Relaxed structures: LaPdIn2Si

Shear strain was applied to LaPdIn2Si between [001] and [100]. The strain is the decrease of the right angle between them, in hundredths of a radian. Indices refer to the conventional cell of the ordered crystal (I4mm). Only the atoms relaxed in the strained cells.

LaPdIn2Si (I4mm), relaxed in r2SCAN (VASP):
{"group": "I4mm", "cell": {"a": 4.438, "c": 11.429}, "sites": [["In", "4b", 0, 0.5, 0.2599], ["La", "2a", 0, 0, 0.9982], ["Pd", "2a", 0, 0, 0.6262], ["Si", "2a", 0, 0, 0.4232]]}

LaPdIn2Si (I4mm), relaxed in PBEsol (VASP):
{"group": "I4mm", "cell": {"a": 4.392, "c": 11.321}, "sites": [["In", "4b", 0, 0.5, 0.2603], ["La", "2a", 0, 0, 0.9981], ["Pd", "2a", 0, 0, 0.6259], ["Si", "2a", 0, 0, 0.4227]]}

LaPdIn2Si (I4mm), +1.8% shear strain between [001] and [100], relaxed in r2SCAN (VASP):
{"group": "Cm", "cell": {"a": 12.188, "b": 4.439, "c": 4.439, "beta": 110.32}, "sites": [["In", "2a", 0.2401, 0.5, 0.2401], ["In", "2a", 0.2401, 0, 0.7414], ["La", "2a", 0.0018, 0, 0.0039], ["Pd", "2a", 0.3738, 0, 0.3705], ["Si", "2a", 0.0768, 0.5, 0.5768]]}

LaPdIn2Si (I4mm), +1.8% shear strain between [001] and [100], relaxed in PBEsol (VASP):
{"group": "Cm", "cell": {"a": 12.069, "b": 4.392, "c": 4.392, "beta": 110.31}, "sites": [["In", "2a", 0.2603, 0.5, 0.2594], ["In", "2a", 0.2603, 0, 0.7607], ["La", "2a", 0.4981, 0.5, 0.9959], ["Pd", "2a", 0.1259, 0.5, 0.6297], ["Si", "2a", 0.4227, 0, 0.4216]]}

LaPdIn2Si (I4mm), +3.6% shear strain between [001] and [100], relaxed in r2SCAN (VASP):
{"group": "Cm", "cell": {"a": 12.114, "b": 4.439, "c": 4.439, "beta": 109.42}, "sites": [["In", "2a", 0.2402, 0.5, 0.2401], ["In", "2a", 0.2402, 0, 0.7427], ["La", "2a", 0.0018, 0, 0.0057], ["Pd", "2a", 0.3738, 0, 0.3674], ["Si", "2a", 0.0767, 0.5, 0.5767]]}

LaPdIn2Si (I4mm), +3.6% shear strain between [001] and [100], relaxed in PBEsol (VASP):
{"group": "Cm", "cell": {"a": 11.996, "b": 4.392, "c": 4.393, "beta": 109.4}, "sites": [["In", "2a", 0.2602, 0.5, 0.2586], ["In", "2a", 0.2604, 0, 0.7612], ["La", "2a", 0.498, 0.5, 0.9935], ["Pd", "2a", 0.1259, 0.5, 0.6334], ["Si", "2a", 0.4228, 0, 0.4205]]}

LaPdIn2Si (I4mm), +5.4% shear strain between [001] and [100], relaxed in r2SCAN (VASP):
{"group": "Cm", "cell": {"a": 12.041, "b": 4.439, "c": 4.44, "beta": 108.51}, "sites": [["In", "2a", 0.2402, 0.5, 0.2401], ["In", "2a", 0.2403, 0, 0.744], ["La", "2a", 0.0017, 0, 0.0076], ["Pd", "2a", 0.3739, 0, 0.3642], ["Si", "2a", 0.0767, 0.5, 0.5768]]}

LaPdIn2Si (I4mm), +5.4% shear strain between [001] and [100], relaxed in PBEsol (VASP):
{"group": "Cm", "cell": {"a": 11.924, "b": 4.392, "c": 4.393, "beta": 108.49}, "sites": [["In", "2a", 0.2602, 0.5, 0.2577], ["In", "2a", 0.2604, 0, 0.7616], ["La", "2a", 0.498, 0.5, 0.9913], ["Pd", "2a", 0.1259, 0.5, 0.6372], ["Si", "2a", 0.4229, 0, 0.4195]]}
